Relaxed structures: PtSb on amorphous SiO2

The learned potential PET-MAD made the oxide and the electrode by melting and quenching. DFT then relaxed the atoms toward forces of 0.1 eV/Å.

A periodic stack of oxide and electrode (O68Pt28Sb27Si34), relaxed in r2SCAN:
157
Lattice="10.5 0 0 0 10.5 0 0 0 27.1252" pbc="T T T"
O 7.018 7.101 0.016
O 5.382 4.985 0.274
Si 3.71 8.128 0.429
Si 5.294 3.424 0.69
O 6.83 2.923 0.781
O 9.5 3.619 0.77
Si 0.413 4.431 0.904
Si 6.017 6.295 0.988
O 1.717 3.495 1.147
O 4.79 7.298 1.302
O 7.558 9.397 1.287
O 3.117 9.276 1.383
Si 8.269 2.862 1.531
O 8.664 1.309 1.635
O 4.332 3.284 1.996
O 2.569 1.236 2.058
Si 2.77 2.829 2.183
O 0.249 5.403 2.185
O 6.884 5.833 2.276
Si 8.331 10.384 2.305
Si 2.882 10.26 2.627
O 9.722 9.698 2.706
O 7.995 3.526 2.993
Si 7.534 4.996 3.507
O 1.695 9.655 3.523
O 7.408 0.135 3.603
O 4.148 10.411 3.634
O 2.426 3.32 3.677
Si 10.457 5.93 3.68
O 0.225 7.5 3.708
Si 0.224 9.085 3.801
O 8.894 5.68 4.077
O 5.089 7.25 4.236
O 6.356 4.891 4.634
O 1.03 5.283 4.715
O 0.372 1.527 4.784
Si 2.29 4.3 4.944
Si 5.125 5.84 5.109
Si 4.237 0.142 5.241
Si 7.11 0.051 5.185
O 3.706 5.066 5.196
O 10.239 9.506 5.295
O 5.707 0.824 5.513
Si 5.457 8.122 5.605
O 6.846 8.972 5.554
Si 10.012 0.525 5.811
O 2.965 0.976 5.773
O 8.4 0.7 5.968
Si 1.545 1.743 5.96
O 4.279 9.178 5.963
O 1.921 3.303 6.184
O 5.495 6.717 6.482
O 0.538 0.968 7.047
Sb 7.557 7.912 9.124
Sb 0.215 4.091 9.186
Sb 3.862 6.382 9.23
Sb 1.035 7.857 9.387
Sb 9.118 0.145 9.82
Sb 5.823 2.966 9.845
Pt 9.471 6.28 9.991
Sb 3.488 10.416 10.049
Pt 6.472 5.722 10.196
Pt 5.212 8.41 10.224
Pt 8.321 3.891 10.278
Pt 1.739 5.63 10.779
Pt 0.947 10.026 10.935
Pt 10.333 2.148 10.969
Pt 7.49 1.585 11.381
Pt 4.246 4.469 11.383
Pt 9.004 8.496 11.506
Pt 2.845 8.095 11.654
Pt 4.41 1.664 11.849
Sb 2.022 3.168 12.03
Sb 6.7 9.744 12.007
Sb 5.142 6.738 12.369
Sb 0.011 6.244 12.703
Pt 7.834 6.345 12.72
Sb 8.149 3.69 12.945
Sb 2.922 10.289 13.176
Pt 0.646 1.154 13.482
Sb 9.901 9.456 13.734
Pt 6.339 1.215 13.902
Pt 0.106 3.806 13.883
Sb 5.025 3.54 13.98
Pt 1.476 7.869 14.112
Pt 2.598 2.795 14.79
Sb 3.87 6.897 15.013
Pt 8.6 2.158 15.187
Sb 6.056 9.417 15.176
Sb 7.998 6.308 15.334
Pt 1.747 5.402 15.375
Pt 3.486 9.481 15.571
Pt 9.861 8.077 15.969
Sb 0.561 1.518 16.081
Pt 4.679 1.522 16.092
Pt 5.606 5.304 16.201
Sb 9.876 4.328 16.487
Pt 7.171 0.485 16.947
Sb 6.793 3.025 16.892
Sb 3.38 3.942 17.026
Pt 7.326 8.03 17.212
Pt 1.237 9.772 17.216
Sb 1.438 7.091 17.335
Sb 9.214 9.736 18
Sb 3.339 0.555 18.087
Pt 3.564 8.402 18.138
Sb 5.46 6.608 18.506
Sb 5.952 9.566 18.959
O 0.202 7.355 19.987
O 1.06 1.916 20.552
O 0.591 4.688 20.682
O 1.825 9.694 20.94
Si 0.8 8.415 21.138
Si 0.122 6.163 21.161
Si 0.467 3.212 21.375
Si 1.72 0.751 21.519
O 9.42 2.902 21.637
O 9.95 9.044 21.779
O 9.171 6.018 21.881
O 3.059 1.514 22.09
O 1.156 7.089 22.095
O 6.893 2.784 22.317
O 8.537 0.533 22.505
O 3.961 6.872 22.491
O 6.772 7.104 22.481
Si 8.374 2.122 22.573
O 0.696 0.592 22.785
O 1.296 3.308 22.78
O 3.698 4.226 22.827
Si 9.854 10.189 22.902
Si 2.835 2.853 23.044
Si 8.094 6.339 23.051
Si 5.362 7.298 23.262
Si 3.697 5.659 23.611
Si 7.041 3.491 23.817
O 7.525 5.008 23.754
O 5.321 8.798 23.84
O 8.394 2.606 24.155
O 8.768 7.208 24.225
O 5.092 6.108 24.395
O 9.815 9.591 24.383
O 3.205 2.372 24.539
O 5.748 3.192 24.701
O 2.493 5.687 24.694
O 5.102 0.609 25.003
Si 9.761 8.14 25.088
Si 4.645 2.127 25.231
O 0.72 7.49 25.205
Si 5.411 9.555 25.263
Si 1.646 6.373 25.909
O 6.902 9.419 25.868
O 4.368 8.873 26.282
O 9.197 8.374 26.584
O 0.717 5.284 26.681
O 4.496 2.475 26.785
O 2.591 7.098 27.005
Si 7.659 8.579 27.024

A periodic stack of oxide and electrode (O68Pt28Sb27Si34), relaxed in r2SCAN:
157
Lattice="10.5 0 0 0 10.5 0 0 0 27.7423" pbc="T T T"
O 4.708 1.919 0.126
O 7.645 8.759 0.846
Si 9.036 7.932 0.891
O 2.614 0.678 1.098
Si 6.164 9.329 1.062
Si 5.264 1.755 1.631
O 10.02 8.992 1.567
O 6.041 0.34 1.727
O 9.253 6.554 1.749
O 5.541 8.196 2.01
O 5.885 3.188 2.185
O 0.423 0.722 2.26
O 1.39 6.402 2.348
O 3.594 4.794 2.435
Si 2.001 1.073 2.586
O 3.948 2.025 2.675
Si 10.356 6.027 2.836
Si 9.966 10.06 2.756
Si 4.492 3.578 3.021
O 10.299 4.423 3.059
O 8.501 0.149 3.232
Si 2.75 6.014 3.155
O 1.585 2.515 3.298
O 3.764 7.226 3.467
Si 5.28 7.784 3.525
O 2.557 10.476 3.676
Si 0.252 3.168 3.991
O 0.063 9.345 4.072
O 6.287 6.699 4.248
O 9.38 2.344 4.272
O 9.998 6.69 4.267
O 5.497 9.133 4.408
Si 8.404 1.081 4.588
O 4.676 3.844 4.577
O 2.228 5.572 4.598
O 6.854 1.504 4.969
Si 2.833 10.464 5.278
O 3.963 1.16 5.423
O 0.821 3.566 5.472
Si 10.438 9.74 5.632
O 9.14 0.231 5.791
Si 1.679 4.861 5.92
Si 6.63 6.534 5.856
Si 9.842 6.799 5.869
Si 5.512 1.384 5.957
Si 5.205 9.134 6.018
O 3.569 9.184 6.017
O 1.353 10.494 6.006
Si 4.661 4.118 6.18
O 8.241 6.432 6.154
O 5.757 5.288 6.43
O 10.146 8.321 6.38
O 0.519 5.856 6.56
O 5.959 7.833 6.607
O 3.112 4.453 6.673
O 5.798 10.472 6.727
O 5.326 2.76 6.812
Sb 2.897 7.077 9.41
Sb 7.445 9.346 9.413
Sb 6.771 6.349 9.676
Sb 0.132 9.454 9.985
Sb 3.94 0.276 10.123
Sb 0.166 5.674 10.313
Pt 5.171 8.416 10.484
Sb 6.201 3.502 10.834
Pt 4.439 5.63 10.854
Pt 8.953 7.527 10.859
Pt 2.392 8.988 11.123
Sb 2.886 3.573 11.477
Pt 8.505 4.811 11.641
Pt 8.666 10.229 11.61
Sb 9.532 2.065 12.103
Pt 1.978 6.447 12.075
Pt 4.698 1.724 12.258
Pt 6.691 6.729 12.378
Sb 6.106 10.099 12.396
Pt 0.533 4.133 12.695
Pt 7.318 2.852 13.228
Pt 4.891 4.265 13.222
Sb 8.581 8.29 13.526
Sb 1.351 8.985 13.547
Sb 4.281 6.907 13.566
Pt 0.067 6.655 14.134
Pt 9.951 0.19 14.242
Pt 2.438 5.233 14.443
Sb 3.717 0.855 14.605
Sb 8.705 4.665 14.643
Pt 6.163 8.588 14.574
Sb 1.01 2.382 14.698
Pt 6.375 5.83 15.067
Pt 3.384 8.864 15.161
Sb 7.388 1.583 15.519
Sb 4.468 4.016 15.757
Pt 8.086 9.656 16.236
Pt 9.516 2.892 16.53
Pt 1.8 6.956 16.507
Sb 9.67 7.327 16.587
Pt 1.934 3.845 16.708
Pt 4.942 1.674 16.793
Sb 10.342 0.329 16.9
Pt 5.411 9.384 17.046
Pt 8.155 5.303 17.28
Sb 6.122 6.922 17.468
Sb 2.834 9.173 17.688
Pt 3.958 5.512 17.826
Pt 7.256 2.765 18.046
Sb 2.662 1.757 18.326
Sb 6.942 0.232 18.553
Sb 1.49 5.55 18.724
Pt 0.389 3.191 18.835
Sb 5.012 3.518 19.11
Sb 8.688 4.284 19.628
O 9.078 9.068 20.283
O 1.444 8.426 20.92
O 6.995 7.608 21.133
Si 10.481 9.082 21.198
O 0.29 0.166 21.331
O 4.245 8.181 21.375
O 2.629 6.206 21.632
Si 8.175 8.631 21.619
O 5.191 5.737 21.844
Si 2.683 7.816 21.785
Si 5.571 7.329 21.891
O 0.91 2.534 22.254
O 9.632 8.307 22.405
O 3.197 3.868 22.491
Si 3.74 5.381 22.495
Si 0.417 1.052 22.654
O 7.401 9.601 22.706
Si 1.755 3.556 23.182
O 5.826 7.723 23.447
O 2.46 8.137 23.368
O 0.902 4.906 23.53
O 9.59 0.974 23.645
O 1.346 0.296 23.798
O 3.773 5.972 24.016
Si 6.693 8.957 24.046
O 2.057 2.844 24.592
Si 2.967 7.245 24.646
Si 0.057 0.323 24.838
O 9.79 6.579 24.85
O 5.661 9.908 24.867
Si 0.556 5.57 24.99
O 7.82 8.368 25.048
O 10.204 9.346 25.365
O 1.755 6.56 25.475
Si 9.311 7.982 25.544
O 3.797 8.194 25.646
O 0.233 1.479 25.976
Si 1.186 2.82 25.955
O 0.415 4.272 26.01
Si 4.56 9.569 26.037
O 3.467 0.252 26.307
O 2.272 2.59 27.121
O 9.379 7.609 27.107
O 5.375 9.345 27.409
Si 3.228 1.339 27.502
